Relaxed structures from a DFT study of the C11b WSi2(110) / 15.5 O atoms per nm² / C11b WSi2(110) junction

They can include metastable forms and reference structures, such as a clean host or a free molecule. Learned potentials proposed many of the starting structures, and made any amorphous part.

The stack (O11Si86W43), relaxed in r2SCAN under constraints:
140
Lattice="9.0292 0 0 4.4599 7.8509 0 0 0 39" pbc="T T F"
Si 1.114 0.648 6.5
Si 5.629 0.648 6.5
W 3.372 1.963 6.5
W 7.887 1.963 6.5
Si 5.631 3.277 6.5
Si 10.145 3.277 6.5
Si 3.344 4.574 6.5
Si 7.858 4.574 6.5
W 5.602 5.888 6.5
W 10.117 5.888 6.5
Si 7.861 7.203 6.5
Si 12.375 7.203 6.5
W 0 0 8.771
W 4.515 0 8.771
Si 2.258 1.314 8.771
Si 6.773 1.314 8.771
Si 4.486 2.611 8.771
Si 9.001 2.611 8.771
W 2.23 3.925 8.771
W 6.745 3.925 8.771
Si 4.488 5.24 8.771
Si 9.003 5.24 8.771
Si 6.716 6.536 8.771
Si 11.231 6.536 8.771
Si 5.635 0.649 11.044
W 3.373 1.966 11.02
W 7.887 1.961 11.025
Si 5.627 3.274 11.038
Si 10.141 3.274 11.04
Si 3.344 4.58 11.047
Si 7.864 4.575 11.043
W 5.603 5.888 11.025
W 10.117 5.889 11.022
Si 7.856 7.203 11.041
Si 1.114 0.649 11.057
Si 12.371 7.201 11.051
W 4.521 0 13.277
Si 2.243 1.31 13.316
Si 6.768 1.292 13.316
Si 4.504 2.62 13.325
Si 9.014 2.615 13.33
W 6.757 3.927 13.286
W 11.257 3.934 13.282
Si 4.473 5.243 13.304
Si 9.004 5.24 13.308
Si 6.723 6.539 13.325
W 4.467 7.844 13.301
Si 11.272 6.566 13.384
W 7.889 1.91 15.524
W 3.375 1.994 15.487
W 5.596 5.885 15.547
W 10.113 5.922 15.543
Si 1.09 0.645 15.614
Si 5.636 0.69 15.591
Si 5.649 3.259 15.614
Si 10.173 3.286 15.638
Si 7.85 4.549 15.561
Si 3.33 4.58 15.571
Si 7.871 7.277 15.552
W 12.356 7.142 16.32
Si 8.215 2.48 17.917
Si 6.202 6.044 17.912
Si 3.651 2.407 17.959
Si 9.538 6.335 17.97
O 5.246 2.668 18.287
O 9.796 2.774 18.285
O 12.394 6.794 18.255
O 7.841 6.554 18.387
O 7.465 3.792 18.645
O 3.043 3.831 18.842
O 10.106 7.7 18.767
O 3.113 1.277 19.014
O 9.958 5.243 19.105
O 5.718 7.246 19.055
O 7.771 1.409 19.215
Si 5.977 3.663 19.379
Si 10.459 3.732 19.462
Si 11.6 7.704 19.465
W 4.331 5.47 19.635
Si 7.271 7.678 19.664
W 7.791 1.994 21.23
Si 5.586 5.897 21.747
Si 3.259 4.611 21.802
Si 9.958 5.905 21.822
W 12.234 7.248 21.85
Si 1.022 0.698 21.905
Si 5.528 0.715 21.881
Si 3.258 1.98 21.867
W 5.585 3.287 21.882
W 10.029 3.262 21.913
Si 7.825 4.622 21.874
W 7.747 7.238 22.001
Si 8.93 0.013 24.122
W 6.682 1.321 24.135
Si 4.403 2.639 24.117
Si 8.879 2.61 24.084
Si 6.657 3.93 24.086
Si 11.156 3.938 24.127
W 4.378 5.247 24.112
Si 6.623 6.55 24.132
Si 11.153 6.558 24.083
Si 4.436 0.019 24.151
W 2.153 1.332 24.161
W 8.907 5.241 24.171
Si 1.035 0.674 26.395
Si 5.561 0.674 26.39
Si 3.275 1.975 26.403
Si 7.788 1.974 26.39
W 5.528 3.286 26.404
W 10.043 3.283 26.418
Si 3.269 4.599 26.383
Si 7.783 4.594 26.389
Si 5.501 5.894 26.393
Si 10.022 5.899 26.396
W 7.756 7.212 26.419
W 12.273 7.207 26.408
Si 4.413 0.008 28.666
Si 8.928 0.008 28.666
W 2.157 1.322 28.666
W 6.672 1.322 28.666
Si 4.415 2.636 28.666
Si 8.93 2.636 28.666
Si 6.643 3.933 28.666
Si 11.158 3.933 28.666
W 4.387 5.247 28.666
W 8.902 5.247 28.666
Si 6.645 6.562 28.666
Si 11.16 6.562 28.666
Si 1.043 0.674 30.936
Si 5.558 0.674 30.936
Si 3.271 1.97 30.936
Si 7.786 1.97 30.936
W 5.529 3.285 30.936
W 10.044 3.285 30.936
Si 3.273 4.599 30.936
Si 7.788 4.599 30.936
Si 5.501 5.896 30.936
Si 10.015 5.896 30.936
W 7.759 7.21 30.936
W 12.274 7.21 30.936

The stack (O11Si86W43), relaxed in r2SCAN under constraints:
140
Lattice="9.0292 0 0 4.4599 7.8509 0 0 0 39" pbc="T T F"
Si 1.114 0.648 6.5
Si 5.629 0.648 6.5
W 3.372 1.963 6.5
W 7.887 1.963 6.5
Si 5.631 3.277 6.5
Si 10.145 3.277 6.5
Si 3.344 4.574 6.5
Si 7.858 4.574 6.5
W 5.602 5.888 6.5
W 10.117 5.888 6.5
Si 7.861 7.203 6.5
Si 12.375 7.203 6.5
W 0 0 8.771
W 4.515 0 8.771
Si 2.258 1.314 8.771
Si 6.773 1.314 8.771
Si 4.486 2.611 8.771
Si 9.001 2.611 8.771
W 2.23 3.925 8.771
W 6.745 3.925 8.771
Si 4.488 5.24 8.771
Si 9.003 5.24 8.771
Si 6.716 6.536 8.771
Si 11.231 6.536 8.771
Si 5.636 0.648 11.04
W 3.374 1.964 11.022
W 7.887 1.962 11.03
Si 5.628 3.275 11.034
Si 10.142 3.274 11.04
Si 3.345 4.58 11.044
Si 7.862 4.574 11.041
W 5.604 5.886 11.03
W 10.118 5.89 11.024
Si 7.856 7.203 11.039
Si 1.113 0.647 11.057
Si 12.372 7.2 11.051
Si 2.235 1.306 13.316
Si 6.765 1.294 13.321
Si 4.495 2.621 13.304
Si 9.012 2.608 13.328
W 6.756 3.928 13.305
W 11.254 3.936 13.283
Si 4.471 5.24 13.317
Si 9.011 5.245 13.299
Si 6.724 6.541 13.325
W 4.465 7.843 13.305
W 8.979 7.849 13.281
Si 11.274 6.565 13.371
W 7.852 1.92 15.541
W 3.339 1.982 15.476
Si 7.912 4.54 15.521
Si 1.066 0.628 15.637
Si 5.618 0.676 15.583
Si 5.588 3.247 15.56
Si 10.171 3.296 15.602
Si 3.334 4.58 15.595
W 5.617 5.858 15.558
W 10.142 5.928 15.554
Si 7.873 7.275 15.553
W 12.379 7.158 16.368
Si 6.481 5.517 17.786
Si 7.851 2.636 17.879
Si 3.338 2.103 17.971
Si 9.66 6.321 17.974
O 9.305 3.199 18.357
O 7.972 6.263 18.446
O 12.411 7.079 18.357
O 4.886 2.305 18.508
O 6.786 3.959 18.537
O 2.569 0.853 18.75
O 10.002 7.738 18.757
O 2.778 3.454 18.942
O 5.756 6.307 19.124
O 10.438 5.374 19.162
O 7.455 1.668 19.258
Si 6.992 0.047 19.51
Si 5.415 3.437 19.536
Si 10.251 3.753 19.575
Si 7.1 7.336 19.64
W 3.812 5.401 19.651
W 7.415 2.163 21.326
Si 0.668 0.825 21.927
Si 2.886 2.09 21.932
Si 2.849 4.731 21.866
Si 7.436 4.768 21.938
Si 5.126 6.064 21.851
Si 9.613 6.055 21.91
W 11.888 7.397 21.91
Si 5.168 0.841 21.963
W 5.198 3.435 21.963
W 9.646 3.407 21.971
W 7.382 7.357 22.035
Si 4.056 0.167 24.213
Si 8.55 0.171 24.167
W 1.774 1.474 24.214
W 6.302 1.475 24.193
Si 4.016 2.784 24.187
Si 8.501 2.753 24.155
Si 6.279 4.083 24.176
Si 10.771 4.081 24.2
W 3.993 5.392 24.156
W 8.528 5.393 24.214
Si 6.243 6.698 24.191
Si 10.774 6.711 24.165
Si 0.653 0.82 26.457
Si 5.178 0.823 26.459
Si 2.89 2.12 26.465
Si 7.405 2.12 26.457
W 5.144 3.435 26.46
W 9.659 3.431 26.473
Si 2.888 4.747 26.454
Si 7.403 4.743 26.458
Si 5.116 6.043 26.457
Si 9.638 6.045 26.462
W 7.374 7.356 26.471
W 11.892 7.353 26.461
Si 4.03 0.156 28.728
Si 8.545 0.156 28.728
W 1.774 1.47 28.728
W 6.289 1.47 28.728
Si 4.032 2.785 28.728
Si 8.547 2.785 28.728
Si 6.26 4.081 28.728
Si 10.775 4.081 28.728
W 4.004 5.396 28.728
W 8.519 5.396 28.728
Si 6.262 6.71 28.728
Si 10.777 6.71 28.728
Si 0.66 0.822 30.999
Si 5.175 0.822 30.999
Si 2.888 2.118 30.999
Si 7.403 2.118 30.999
W 5.146 3.433 30.999
W 9.661 3.433 30.999
Si 2.89 4.747 30.999
Si 7.405 4.747 30.999
Si 5.118 6.044 30.999
Si 9.633 6.044 30.999
W 7.376 7.358 30.999
W 11.891 7.358 30.999

The stack (O11Si86W43), relaxed in r2SCAN under constraints:
140
Lattice="9.0292 0 0 4.4599 7.8509 0 0 0 39" pbc="T T F"
Si 1.114 0.648 6.5
Si 5.629 0.648 6.5
W 3.372 1.963 6.5
W 7.887 1.963 6.5
Si 5.631 3.277 6.5
Si 10.145 3.277 6.5
Si 3.344 4.574 6.5
Si 7.858 4.574 6.5
W 5.602 5.888 6.5
W 10.117 5.888 6.5
Si 7.861 7.203 6.5
Si 12.375 7.203 6.5
W 0 0 8.771
W 4.515 0 8.771
Si 2.258 1.314 8.771
Si 6.773 1.314 8.771
Si 4.486 2.611 8.771
Si 9.001 2.611 8.771
W 2.23 3.925 8.771
W 6.745 3.925 8.771
Si 4.488 5.24 8.771
Si 9.003 5.24 8.771
Si 6.716 6.536 8.771
Si 11.231 6.536 8.771
Si 5.636 0.648 11.041
W 3.373 1.965 11.02
W 7.886 1.963 11.028
Si 5.628 3.276 11.034
Si 10.142 3.275 11.042
Si 3.346 4.583 11.045
Si 7.862 4.575 11.041
W 5.604 5.887 11.029
W 10.118 5.89 11.022
Si 7.855 7.203 11.04
Si 1.112 0.648 11.058
Si 12.371 7.201 11.053
Si 2.234 1.305 13.318
Si 6.763 1.293 13.328
Si 4.494 2.622 13.293
Si 9.01 2.61 13.328
W 6.754 3.928 13.302
W 11.253 3.939 13.284
Si 4.47 5.244 13.327
Si 9.009 5.248 13.3
Si 6.724 6.544 13.327
W 4.461 7.845 13.302
W 8.978 7.848 13.276
Si 11.274 6.565 13.373
W 7.839 1.919 15.543
W 3.332 1.976 15.461
Si 5.572 3.248 15.541
Si 7.914 4.533 15.52
Si 1.07 0.634 15.636
Si 5.606 0.664 15.59
Si 10.173 3.298 15.601
Si 3.339 4.573 15.62
W 5.621 5.869 15.558
W 10.143 5.921 15.553
Si 7.876 7.265 15.565
W 12.395 7.18 16.378
Si 6.495 5.429 17.781
Si 7.684 2.637 17.896
Si 3.223 1.85 17.961
Si 9.721 6.13 18.006
O 9.031 3.372 18.413
O 12.456 7.148 18.365
O 2.696 0.396 18.499
O 6.517 3.854 18.482
O 8.056 5.936 18.543
O 4.713 2.165 18.609
O 9.974 7.566 18.807
O 2.383 2.78 19.023
O 10.673 5.186 19.084
O 5.815 6.205 19.159
O 7.35 1.654 19.279
Si 6.942 0.032 19.532
Si 5.101 3.433 19.533
Si 10.167 3.636 19.572
Si 7.22 7.128 19.658
W 3.901 5.672 19.78
W 7.402 2.169 21.337
Si 2.877 2.107 21.936
Si 2.86 4.714 21.883
Si 5.156 6.08 21.926
W 11.877 7.404 21.937
Si 0.671 0.858 21.96
Si 5.166 0.858 21.983
W 5.194 3.441 22
W 9.621 3.435 22.017
Si 7.415 4.767 21.97
Si 9.599 6.056 21.972
W 7.387 7.376 22.063
Si 4.055 0.18 24.246
Si 8.554 0.18 24.204
W 6.307 1.48 24.219
Si 4.014 2.794 24.213
Si 8.501 2.768 24.192
Si 6.279 4.093 24.212
Si 10.775 4.095 24.23
W 3.995 5.406 24.201
Si 6.249 6.715 24.23
Si 10.777 6.716 24.204
W 1.775 1.486 24.251
W 8.524 5.408 24.253
Si 0.656 0.83 26.491
Si 5.181 0.832 26.494
Si 2.893 2.131 26.5
Si 7.408 2.129 26.492
W 5.148 3.442 26.495
W 9.661 3.442 26.509
Si 2.889 4.756 26.49
Si 7.405 4.752 26.497
Si 5.12 6.053 26.491
Si 9.641 6.055 26.497
W 7.378 7.367 26.51
W 11.895 7.364 26.499
Si 4.034 0.164 28.764
Si 8.548 0.164 28.764
W 1.778 1.478 28.764
W 6.292 1.478 28.764
Si 4.036 2.793 28.764
Si 8.551 2.793 28.764
Si 6.264 4.089 28.764
Si 10.778 4.089 28.764
W 4.008 5.404 28.764
W 8.522 5.404 28.764
Si 6.266 6.718 28.764
Si 10.781 6.718 28.764
Si 0.664 0.83 31.035
Si 5.178 0.83 31.035
Si 2.892 2.127 31.035
Si 7.406 2.127 31.035
W 5.15 3.441 31.035
W 9.665 3.441 31.035
Si 2.894 4.756 31.035
Si 7.408 4.756 31.035
Si 5.121 6.052 31.035
Si 9.636 6.052 31.035
W 7.38 7.367 31.035
W 11.894 7.367 31.035

The stack (O11Si86W43), relaxed in r2SCAN under constraints:
140
Lattice="9.0292 0 0 4.4599 7.8509 0 0 0 39" pbc="T T F"
Si 1.114 0.648 6.5
Si 5.629 0.648 6.5
W 3.372 1.963 6.5
W 7.887 1.963 6.5
Si 5.631 3.277 6.5
Si 10.145 3.277 6.5
Si 3.344 4.574 6.5
Si 7.858 4.574 6.5
W 5.602 5.888 6.5
W 10.117 5.888 6.5
Si 7.861 7.203 6.5
Si 12.375 7.203 6.5
W 0 0 8.771
W 4.515 0 8.771
Si 2.258 1.314 8.771
Si 6.773 1.314 8.771
Si 4.486 2.611 8.771
Si 9.001 2.611 8.771
W 2.23 3.925 8.771
W 6.745 3.925 8.771
Si 4.488 5.24 8.771
Si 9.003 5.24 8.771
Si 6.716 6.536 8.771
Si 11.231 6.536 8.771
Si 1.114 0.646 11.047
Si 5.63 0.648 11.035
W 3.375 1.963 11.036
W 7.887 1.968 11.039
Si 5.627 3.275 11.039
Si 10.146 3.277 11.026
Si 3.345 4.574 11.039
Si 7.857 4.571 11.042
W 5.607 5.882 11.038
W 10.118 5.888 11.036
Si 7.858 7.201 11.027
Si 12.375 7.201 11.033
Si 2.256 1.312 13.298
Si 6.757 1.293 13.289
Si 9.02 2.613 13.305
W 6.738 3.915 13.341
W 11.257 3.931 13.303
Si 4.469 5.237 13.296
Si 8.996 5.233 13.302
Si 6.721 6.541 13.313
Si 11.277 6.563 13.34
W 4.467 7.848 13.303
W 8.97 7.84 13.298
Si 4.533 2.639 13.365
Si 5.671 0.653 15.525
W 7.902 1.896 15.504
W 3.444 2.016 15.545
Si 7.807 4.573 15.535
Si 1.076 0.644 15.577
Si 10.202 3.254 15.597
Si 3.347 4.614 15.551
W 5.547 5.906 15.555
W 10.103 5.88 15.563
Si 7.86 7.285 15.561
W 5.618 3.293 16.207
W 12.342 7.182 16.329
Si 7.884 2.621 17.78
Si 9.14 5.575 17.767
Si 6 6.272 17.965
Si 3.316 2.205 18.094
O 6.297 2.945 18.24
O 7.707 6.397 18.317
O 12.173 7.195 18.406
O 1.76 2.438 18.535
O 8.787 4.012 18.526
O 5.588 7.67 18.785
O 3.987 0.927 18.905
O 3.924 3.47 19.067
O 9.807 6.438 19.136
O 8.478 1.787 19.183
O 5.706 5.223 19.17
Si 8.765 0.138 19.588
Si 5.493 3.668 19.611
Si 9.786 2.998 19.67
Si 11.416 6.291 19.703
Si 8.283 7.368 19.689
W 3.204 4.46 21.136
W 12.3 7.2 21.849
Si 1.148 0.635 21.89
Si 5.588 0.668 21.928
Si 7.816 4.567 21.925
Si 3.332 1.918 22.014
Si 7.743 1.946 21.997
W 5.561 3.224 22.036
W 10.092 3.252 22.028
Si 5.495 5.808 21.952
Si 10.047 5.84 22.103
W 7.817 7.156 22.051
W 2.158 1.267 24.239
Si 4.41 2.586 24.23
Si 6.669 3.89 24.219
Si 11.208 3.896 24.236
W 4.379 5.198 24.203
Si 6.638 6.498 24.242
Si 11.183 6.509 24.235
Si 8.907 7.817 24.229
Si 13.409 7.805 24.178
W 6.697 1.26 24.255
Si 8.935 2.574 24.259
W 8.916 5.184 24.264
Si 1.049 0.617 26.506
Si 5.566 0.621 26.516
Si 3.283 1.919 26.503
Si 7.8 1.916 26.506
W 5.538 3.235 26.507
W 10.058 3.231 26.516
Si 3.286 4.547 26.51
Si 7.793 4.543 26.522
Si 5.507 5.843 26.485
Si 10.033 5.844 26.503
W 7.769 7.158 26.511
W 12.288 7.156 26.508
W 2.168 1.27 28.774
W 6.682 1.27 28.774
Si 4.426 2.584 28.774
Si 8.941 2.584 28.774
Si 6.654 3.881 28.774
Si 11.169 3.881 28.774
W 4.398 5.195 28.774
W 8.912 5.195 28.774
Si 6.656 6.51 28.774
Si 11.171 6.51 28.774
Si 8.884 7.806 28.774
Si 13.399 7.806 28.774
Si 1.054 0.621 31.045
Si 5.569 0.621 31.045
Si 3.282 1.918 31.045
Si 7.796 1.918 31.045
W 5.54 3.232 31.045
W 10.055 3.232 31.045
Si 3.284 4.547 31.045
Si 7.798 4.547 31.045
Si 5.512 5.843 31.045
Si 10.026 5.843 31.045
W 7.77 7.158 31.045
W 12.285 7.158 31.045

The stack (O11Si86W43), relaxed in r2SCAN under constraints:
140
Lattice="9.0292 0 0 4.4599 7.8509 0 0 0 39" pbc="T T F"
Si 1.114 0.648 6.5
Si 5.629 0.648 6.5
W 3.372 1.963 6.5
W 7.887 1.963 6.5
Si 5.631 3.277 6.5
Si 10.145 3.277 6.5
Si 3.344 4.574 6.5
Si 7.858 4.574 6.5
W 5.602 5.888 6.5
W 10.117 5.888 6.5
Si 7.861 7.203 6.5
Si 12.375 7.203 6.5
W 0 0 8.771
W 4.515 0 8.771
Si 2.258 1.314 8.771
Si 6.773 1.314 8.771
Si 4.486 2.611 8.771
Si 9.001 2.611 8.771
W 2.23 3.925 8.771
W 6.745 3.925 8.771
Si 4.488 5.24 8.771
Si 9.003 5.24 8.771
Si 6.716 6.536 8.771
Si 11.231 6.536 8.771
Si 1.113 0.649 11.045
Si 5.633 0.653 11.037
W 3.374 1.965 11.032
W 7.889 1.963 11.035
Si 5.627 3.275 11.038
Si 10.143 3.277 11.032
Si 3.347 4.575 11.047
Si 7.857 4.573 11.048
W 5.602 5.891 11.039
W 10.119 5.889 11.027
Si 7.858 7.201 11.028
Si 12.372 7.201 11.033
W 4.513 0.003 13.287
Si 2.256 1.317 13.296
Si 6.753 1.31 13.317
Si 9.001 2.615 13.321
W 6.74 3.93 13.299
W 11.256 3.924 13.309
Si 4.475 5.231 13.318
Si 8.999 5.237 13.29
Si 6.723 6.537 13.316
Si 11.279 6.565 13.332
W 13.479 7.843 13.303
Si 4.532 2.639 13.353
Si 1.072 0.61 15.499
W 7.839 1.929 15.546
W 3.366 1.983 15.547
Si 7.833 4.477 15.549
W 10.167 5.911 15.513
Si 7.923 7.217 15.531
Si 5.621 0.689 15.566
Si 10.157 3.296 15.599
Si 3.399 4.577 15.582
W 5.643 5.881 15.58
W 12.351 7.164 16.247
W 5.611 3.301 16.389
Si 8.451 1.387 17.938
Si 2.593 1.48 17.873
Si 9.678 5.466 17.905
Si 6.816 6.247 17.865
O 1.004 1.229 18.297
O 8.088 5.296 18.3
O 12.378 7.551 18.282
O 5.579 3.542 18.445
O 7.661 7.759 18.441
O 10.327 4.099 18.498
O 5.788 6.062 19.114
O 7.76 2.21 19.169
O 3.032 2.394 19.155
O 10.099 6.617 19.178
O 5.362 1.16 19.278
Si 6.242 2.466 19.723
Si 5.143 4.686 19.697
Si 2.115 3.583 19.803
Si 11.822 6.853 19.791
Si 8.85 7.774 19.773
W 3.445 5.009 21.337
Si 8.084 4.96 21.932
Si 1.333 1.071 21.956
Si 8.089 2.313 22.012
W 5.842 3.589 21.978
Si 5.829 1.011 22.114
Si 3.557 2.338 22.108
Si 5.73 6.297 22.084
W 8.05 7.584 22.115
W 12.478 7.608 22.119
W 10.324 3.656 22.16
Si 10.252 6.228 22.173
Si 4.672 0.374 24.315
Si 9.204 0.381 24.294
W 2.412 1.675 24.343
W 6.932 1.701 24.344
Si 4.677 3.011 24.287
Si 9.168 2.99 24.343
Si 6.912 4.3 24.258
Si 11.451 4.308 24.285
W 4.651 5.593 24.322
Si 6.889 6.912 24.327
Si 11.427 6.911 24.316
W 9.138 5.607 24.362
Si 1.297 1.031 26.594
Si 5.815 1.031 26.593
Si 3.534 2.337 26.576
Si 8.045 2.331 26.593
W 5.784 3.647 26.602
W 10.304 3.644 26.605
Si 3.529 4.957 26.589
Si 8.035 4.95 26.599
Si 5.758 6.257 26.572
Si 10.278 6.253 26.585
W 8.019 7.571 26.61
W 12.534 7.567 26.605
Si 4.672 0.367 28.86
Si 9.186 0.367 28.86
W 2.416 1.681 28.86
W 6.93 1.681 28.86
Si 4.674 2.995 28.86
Si 9.188 2.995 28.86
Si 6.902 4.292 28.86
Si 11.416 4.292 28.86
W 4.645 5.606 28.86
W 9.16 5.606 28.86
Si 6.904 6.921 28.86
Si 11.418 6.921 28.86
Si 1.302 1.033 31.13
Si 5.816 1.033 31.13
Si 3.529 2.329 31.13
Si 8.044 2.329 31.13
W 5.788 3.644 31.13
W 10.302 3.644 31.13
Si 3.532 4.958 31.13
Si 8.046 4.958 31.13
Si 5.759 6.255 31.13
Si 10.274 6.255 31.13
W 8.018 7.569 31.13
W 12.532 7.569 31.13

The stack (O11Si86W43), relaxed in r2SCAN under constraints:
140
Lattice="9.0292 0 0 4.4599 7.8509 0 0 0 39" pbc="T T F"
Si 1.114 0.648 6.5
Si 5.629 0.648 6.5
W 3.372 1.963 6.5
W 7.887 1.963 6.5
Si 5.631 3.277 6.5
Si 10.145 3.277 6.5
Si 3.344 4.574 6.5
Si 7.858 4.574 6.5
W 5.602 5.888 6.5
W 10.117 5.888 6.5
Si 7.861 7.203 6.5
Si 12.375 7.203 6.5
W 0 0 8.771
W 4.515 0 8.771
Si 2.258 1.314 8.771
Si 6.773 1.314 8.771
Si 4.486 2.611 8.771
Si 9.001 2.611 8.771
W 2.23 3.925 8.771
W 6.745 3.925 8.771
Si 4.488 5.24 8.771
Si 9.003 5.24 8.771
Si 6.716 6.536 8.771
Si 11.231 6.536 8.771
Si 1.113 0.649 11.044
Si 5.63 0.651 11.043
W 3.373 1.965 11.031
W 7.889 1.963 11.036
Si 5.625 3.275 11.04
Si 10.143 3.277 11.03
Si 3.345 4.576 11.043
Si 7.857 4.573 11.043
W 5.603 5.891 11.036
W 10.118 5.89 11.027
Si 7.858 7.203 11.029
Si 12.371 7.201 11.041
W 4.505 0.002 13.293
Si 2.252 1.315 13.305
Si 6.75 1.305 13.304
Si 9.013 2.618 13.31
W 6.737 3.918 13.309
W 11.254 3.923 13.294
Si 4.469 5.226 13.301
Si 9.004 5.242 13.287
Si 6.727 6.543 13.307
W 13.476 7.85 13.322
Si 4.527 2.639 13.365
Si 11.279 6.568 13.359
Si 1.121 0.579 15.533
W 7.873 1.961 15.541
Si 7.875 4.524 15.507
W 5.598 5.843 15.526
W 10.143 5.929 15.514
Si 5.633 0.681 15.565
W 3.363 1.978 15.551
Si 10.168 3.319 15.607
Si 3.358 4.577 15.574
Si 7.892 7.217 15.589
W 12.392 7.178 16.213
W 5.651 3.289 16.303
Si 8.507 1.562 17.858
Si 6.386 5.49 17.914
Si 2.757 1.715 17.975
Si 9.541 5.772 17.965
O 5.983 3.827 18.306
O 7.96 5.43 18.324
O 12.601 7.728 18.258
O 1.051 1.618 18.592
O 10.348 4.48 18.582
O 3.339 0.4 18.72
O 3.271 2.94 18.931
O 5.647 6.408 19.044
O 9.969 6.919 19.042
O 8.01 2.411 19.266
O 5.608 1.547 19.368
Si 2.494 4.165 19.639
Si 4.623 0.254 19.747
Si 4.208 6.904 19.65
Si 6.367 2.931 19.762
Si 9.461 1.939 20.386
W 3.885 5.149 21.411
Si 1.894 1.105 22.034
Si 8.474 5.22 21.982
W 12.982 7.832 22.037
Si 6.246 1.204 22.103
Si 3.988 2.52 22.118
W 6.155 3.837 22.125
W 10.678 3.819 22.07
Si 6.206 6.382 22.063
Si 10.711 6.446 22.135
Si 8.352 2.693 22.236
W 8.509 7.767 22.195
Si 0.581 0.582 24.306
Si 5.067 3.217 24.343
Si 2.837 4.528 24.269
Si 7.322 4.525 24.339
Si 11.836 7.124 24.327
Si 5.106 0.577 24.359
W 2.818 1.896 24.361
W 7.347 1.89 24.383
Si 9.605 3.201 24.372
W 5.057 5.832 24.364
W 9.58 5.8 24.382
Si 7.302 7.114 24.36
Si 1.71 1.24 26.621
Si 6.222 1.241 26.638
Si 3.941 2.545 26.615
Si 8.46 2.543 26.625
W 6.198 3.855 26.63
W 10.717 3.854 26.63
Si 3.938 5.167 26.612
Si 8.455 5.168 26.628
Si 6.166 6.468 26.604
Si 10.693 6.467 26.611
W 8.429 7.783 26.635
W 12.943 7.784 26.628
Si 0.569 0.578 28.889
Si 5.084 0.578 28.889
W 2.828 1.892 28.889
W 7.342 1.892 28.889
Si 5.086 3.207 28.889
Si 9.601 3.207 28.889
Si 2.799 4.503 28.889
Si 7.314 4.503 28.889
W 5.057 5.818 28.889
W 9.572 5.818 28.889
Si 7.316 7.132 28.889
Si 11.83 7.132 28.889
Si 1.714 1.244 31.16
Si 6.228 1.244 31.16
Si 3.941 2.541 31.16
Si 8.456 2.541 31.16
W 6.2 3.855 31.16
W 10.714 3.855 31.16
Si 3.944 5.17 31.16
Si 8.458 5.17 31.16
Si 6.171 6.466 31.16
Si 10.686 6.466 31.16
W 8.43 7.781 31.16
W 12.944 7.781 31.16

The stack (O11Si86W43), relaxed in r2SCAN under constraints:
140
Lattice="9.0292 0 0 4.4599 7.8509 0 0 0 39" pbc="T T F"
Si 1.114 0.648 6.5
Si 5.629 0.648 6.5
W 3.372 1.963 6.5
W 7.887 1.963 6.5
Si 5.631 3.277 6.5
Si 10.145 3.277 6.5
Si 3.344 4.574 6.5
Si 7.858 4.574 6.5
W 5.602 5.888 6.5
W 10.117 5.888 6.5
Si 7.861 7.203 6.5
Si 12.375 7.203 6.5
W 0 0 8.771
W 4.515 0 8.771
Si 2.258 1.314 8.771
Si 6.773 1.314 8.771
Si 4.486 2.611 8.771
Si 9.001 2.611 8.771
W 2.23 3.925 8.771
W 6.745 3.925 8.771
Si 4.488 5.24 8.771
Si 9.003 5.24 8.771
Si 6.716 6.536 8.771
Si 11.231 6.536 8.771
Si 1.112 0.646 11.045
Si 5.63 0.648 11.034
W 3.374 1.964 11.037
W 7.888 1.965 11.041
Si 5.629 3.275 11.034
Si 10.145 3.276 11.023
Si 3.345 4.574 11.038
Si 7.856 4.571 11.043
W 5.606 5.886 11.041
W 10.118 5.888 11.039
Si 7.859 7.201 11.026
Si 12.374 7.202 11.035
Si 2.251 1.306 13.29
Si 6.757 1.296 13.295
Si 4.534 2.637 13.343
Si 9.012 2.615 13.307
W 6.735 3.92 13.334
W 11.254 3.928 13.305
Si 4.476 5.234 13.292
Si 8.997 5.233 13.301
Si 6.723 6.545 13.318
Si 11.277 6.564 13.341
W 4.464 7.844 13.318
W 8.974 7.839 13.298
Si 5.664 0.634 15.543
W 7.872 1.916 15.518
W 3.428 2.007 15.521
Si 3.381 4.624 15.506
Si 7.813 4.559 15.537
Si 1.063 0.659 15.585
Si 10.188 3.265 15.588
W 5.598 5.912 15.571
W 10.111 5.876 15.565
Si 7.878 7.283 15.574
W 5.626 3.256 16.231
W 12.374 7.163 16.311
Si 9.228 5.468 17.794
Si 3.142 2.363 17.947
Si 7.805 2.478 17.882
Si 6.244 6.255 17.925
O 6.18 2.866 18.273
O 8.58 3.939 18.55
O 7.976 6.493 18.459
O 12.556 6.736 18.479
O 1.662 2.639 18.588
O 3.882 3.874 18.614
O 3.758 1.229 18.988
O 10.469 5.202 19.003
O 5.913 7.67 18.978
O 8.304 1.47 19.075
O 5.913 5.231 19.141
Si 3.119 5.323 19.364
Si 5.453 3.74 19.619
Si 8.79 0.029 19.668
Si 9.934 3.576 19.691
Si 7.602 7.766 19.747
W 3.408 4.751 21.695
Si 5.751 0.808 21.969
Si 7.947 4.757 21.997
W 12.491 7.365 22.033
Si 1.226 0.843 22.056
Si 3.43 2.092 22.087
Si 7.885 2.102 22.074
W 5.671 3.382 22.077
W 10.181 3.431 22.109
Si 5.685 5.991 22.088
Si 10.155 6.071 22.072
W 7.905 7.346 22.119
Si 4.584 0.148 24.313
Si 9.09 0.141 24.299
W 2.304 1.448 24.347
W 6.827 1.443 24.338
Si 4.552 2.763 24.317
Si 9.07 2.758 24.349
Si 6.811 4.061 24.311
Si 11.347 4.086 24.304
W 4.545 5.376 24.343
W 9.047 5.373 24.334
Si 6.787 6.684 24.332
Si 11.305 6.671 24.324
Si 1.192 0.799 26.602
Si 5.707 0.798 26.605
Si 3.428 2.101 26.6
Si 7.94 2.097 26.598
W 5.684 3.411 26.603
W 10.197 3.413 26.607
Si 3.426 4.724 26.604
Si 7.937 4.726 26.603
Si 5.657 6.024 26.594
Si 10.171 6.025 26.596
W 7.915 7.339 26.611
W 12.428 7.337 26.6
Si 4.567 0.135 28.868
Si 9.081 0.135 28.868
W 2.311 1.449 28.868
W 6.825 1.449 28.868
Si 4.569 2.763 28.868
Si 9.084 2.763 28.868
Si 6.797 4.06 28.868
Si 11.311 4.06 28.868
W 4.541 5.374 28.868
W 9.055 5.374 28.868
Si 6.799 6.689 28.868
Si 11.313 6.689 28.868
Si 1.197 0.801 31.139
Si 5.711 0.801 31.139
Si 3.424 2.097 31.139
Si 7.939 2.097 31.139
W 5.683 3.412 31.139
W 10.197 3.412 31.139
Si 3.427 4.726 31.139
Si 7.941 4.726 31.139
Si 5.654 6.023 31.139
Si 10.169 6.023 31.139
W 7.913 7.337 31.139
W 12.427 7.337 31.139
